Relaxed crystal structures

MoF6 (Im-3m), relaxed in HSE06+D3:
{"group": "Im-3m", "cell": {"a": 6.361}, "sites": [["Mo", "2a", 0, 0, 0], ["F", "12e", 0.2853, 0, 0]]}

TaMo7F48 (Immm), relaxed in HSE06+D3:
{"group": "Immm", "cell": {"a": 12.68, "b": 12.72, "c": 12.728}, "sites": [["Ta", "2a", 0, 0, 0], ["Mo", "2b", 0, 0.5, 0.5], ["Mo", "2c", 0.5, 0.5, 0], ["Mo", "2d", 0.5, 0, 0.5], ["Mo", "8k", 0.25, 0.25, 0.25], ["F", "4e", 0.1469, 0, 0], ["F", "4e", 0.3569, 0, 0], ["F", "4f", 0.1431, 0.5, 0], ["F", "4f", 0.3569, 0.5, 0], ["F", "4g", 0, 0.1506, 0], ["F", "4g", 0, 0.3576, 0], ["F", "4h", 0, 0.1427, 0.5], ["F", "4h", 0, 0.3574, 0.5], ["F", "4i", 0, 0, 0.1506], ["F", "4i", 0, 0, 0.3577], ["F", "4j", 0.5, 0, 0.1425], ["F", "4j", 0.5, 0, 0.3573], ["F", "16o", 0.1245, 0.2949, 0.3021], ["F", "16o", 0.1975, 0.1176, 0.2392], ["F", "16o", 0.2048, 0.2787, 0.1177]]}

Mo7(AsF6)F42 (Immm), relaxed in HSE06+D3:
{"group": "Immm", "cell": {"a": 12.548, "b": 12.577, "c": 12.581}, "sites": [["Mo", "2a", 0, 0, 0], ["Mo", "2b", 0, 0.5, 0.5], ["Mo", "2c", 0.5, 0.5, 0], ["Mo", "8k", 0.25, 0.25, 0.25], ["As", "2d", 0.5, 0, 0.5], ["F", "4e", 0.1443, 0, 0], ["F", "4e", 0.3555, 0, 0], ["F", "4f", 0.1351, 0.5, 0], ["F", "4f", 0.3554, 0.5, 0], ["F", "4g", 0, 0.1446, 0], ["F", "4g", 0, 0.3616, 0], ["F", "4h", 0, 0.144, 0.5], ["F", "4h", 0, 0.3559, 0.5], ["F", "4i", 0, 0, 0.144], ["F", "4i", 0, 0, 0.3557], ["F", "4j", 0.5, 0, 0.1444], ["F", "4j", 0.5, 0, 0.3616], ["F", "16o", 0.1188, 0.2982, 0.2129], ["F", "16o", 0.2012, 0.2203, 0.3825], ["F", "16o", 0.2133, 0.1173, 0.2067]]}

NbMo7F48 (Immm), relaxed in HSE06+D3:
{"group": "Immm", "cell": {"a": 12.668, "b": 12.702, "c": 12.71}, "sites": [["Nb", "2a", 0, 0, 0], ["Mo", "2b", 0, 0.5, 0.5], ["Mo", "2c", 0.5, 0.5, 0], ["Mo", "2d", 0.5, 0, 0.5], ["Mo", "8k", 0.25, 0.25, 0.25], ["F", "4e", 0.1463, 0, 0], ["F", "4e", 0.357, 0, 0], ["F", "4f", 0.1432, 0.5, 0], ["F", "4f", 0.3569, 0.5, 0], ["F", "4g", 0, 0.1502, 0], ["F", "4g", 0, 0.3572, 0], ["F", "4h", 0, 0.1428, 0.5], ["F", "4h", 0, 0.3569, 0.5], ["F", "4i", 0, 0, 0.1501], ["F", "4i", 0, 0, 0.3572], ["F", "4j", 0.5, 0, 0.1426], ["F", "4j", 0.5, 0, 0.3573], ["F", "16o", 0.1219, 0.2073, 0.2019], ["F", "16o", 0.1969, 0.3804, 0.2746], ["F", "16o", 0.2134, 0.21, 0.3822]]}

Mo7TeF48 (Immm), relaxed in HSE06+D3:
{"group": "Immm", "cell": {"a": 12.618, "b": 12.621, "c": 12.624}, "sites": [["Mo", "2a", 0, 0, 0], ["Mo", "2b", 0, 0.5, 0.5], ["Mo", "2c", 0.5, 0.5, 0], ["Mo", "8k", 0.25, 0.25, 0.25], ["Te", "2d", 0.5, 0, 0.5], ["F", "4e", 0.1438, 0, 0], ["F", "4e", 0.3564, 0, 0], ["F", "4f", 0.1446, 0.5, 0], ["F", "4f", 0.356, 0.5, 0], ["F", "4g", 0, 0.1437, 0], ["F", "4g", 0, 0.3555, 0], ["F", "4h", 0, 0.1437, 0.5], ["F", "4h", 0, 0.3561, 0.5], ["F", "4i", 0, 0, 0.1437], ["F", "4i", 0, 0, 0.3565], ["F", "4j", 0.5, 0, 0.1436], ["F", "4j", 0.5, 0, 0.3553], ["F", "16o", 0.1193, 0.2004, 0.2842], ["F", "16o", 0.2039, 0.2796, 0.117], ["F", "16o", 0.2112, 0.3818, 0.2928]]}

VMo7F48 (Immm), relaxed in HSE06+D3:
{"group": "Immm", "cell": {"a": 12.567, "b": 12.606, "c": 12.606}, "sites": [["V", "2a", 0, 0, 0], ["Mo", "2b", 0, 0.5, 0.5], ["Mo", "2c", 0.5, 0.5, 0], ["Mo", "2d", 0.5, 0, 0.5], ["Mo", "8k", 0.25, 0.25, 0.25], ["F", "4e", 0.1372, 0, 0], ["F", "4e", 0.3557, 0, 0], ["F", "4f", 0.1442, 0.5, 0], ["F", "4f", 0.3557, 0.5, 0], ["F", "4g", 0, 0.1412, 0], ["F", "4g", 0, 0.3558, 0], ["F", "4h", 0, 0.1438, 0.5], ["F", "4h", 0, 0.3563, 0.5], ["F", "4i", 0, 0, 0.1411], ["F", "4i", 0, 0, 0.356], ["F", "4j", 0.5, 0, 0.1441], ["F", "4j", 0.5, 0, 0.3562], ["F", "16o", 0.1192, 0.2018, 0.2123], ["F", "16o", 0.2004, 0.2802, 0.3818], ["F", "16o", 0.2136, 0.3823, 0.206]]}

CrMo7F48 (Immm), relaxed in HSE06+D3:
{"group": "Immm", "cell": {"a": 12.545, "b": 12.549, "c": 12.56}, "sites": [["Cr", "2a", 0, 0, 0], ["Mo", "2b", 0, 0.5, 0.5], ["Mo", "2c", 0.5, 0.5, 0], ["Mo", "2d", 0.5, 0, 0.5], ["Mo", "8k", 0.25, 0.25, 0.25], ["F", "4e", 0.1364, 0, 0], ["F", "4e", 0.3553, 0, 0], ["F", "4f", 0.1444, 0.5, 0], ["F", "4f", 0.3555, 0.5, 0], ["F", "4g", 0, 0.136, 0], ["F", "4g", 0, 0.3551, 0], ["F", "4h", 0, 0.1445, 0.5], ["F", "4h", 0, 0.3557, 0.5], ["F", "4i", 0, 0, 0.1358], ["F", "4i", 0, 0, 0.3554], ["F", "4j", 0.5, 0, 0.1445], ["F", "4j", 0.5, 0, 0.3557], ["F", "16o", 0.1185, 0.2009, 0.215], ["F", "16o", 0.2023, 0.283, 0.3824], ["F", "16o", 0.213, 0.382, 0.2038]]}

WMo7F48 (Immm), relaxed in HSE06+D3:
{"group": "Immm", "cell": {"a": 12.634, "b": 12.634, "c": 12.635}, "sites": [["W", "2a", 0, 0, 0], ["Mo", "2b", 0, 0.5, 0.5], ["Mo", "2c", 0.5, 0.5, 0], ["Mo", "2d", 0.5, 0, 0.5], ["Mo", "8k", 0.25, 0.25, 0.25], ["F", "4e", 0.1446, 0, 0], ["F", "4e", 0.3564, 0, 0], ["F", "4f", 0.1438, 0.5, 0], ["F", "4f", 0.3565, 0.5, 0], ["F", "4g", 0, 0.1449, 0], ["F", "4g", 0, 0.3565, 0], ["F", "4h", 0, 0.1434, 0.5], ["F", "4h", 0, 0.3564, 0.5], ["F", "4i", 0, 0, 0.1446], ["F", "4i", 0, 0, 0.3563], ["F", "4j", 0.5, 0, 0.1436], ["F", "4j", 0.5, 0, 0.3566], ["F", "16o", 0.1184, 0.2962, 0.2155], ["F", "16o", 0.2035, 0.2157, 0.3816], ["F", "16o", 0.2159, 0.1183, 0.2036]]}
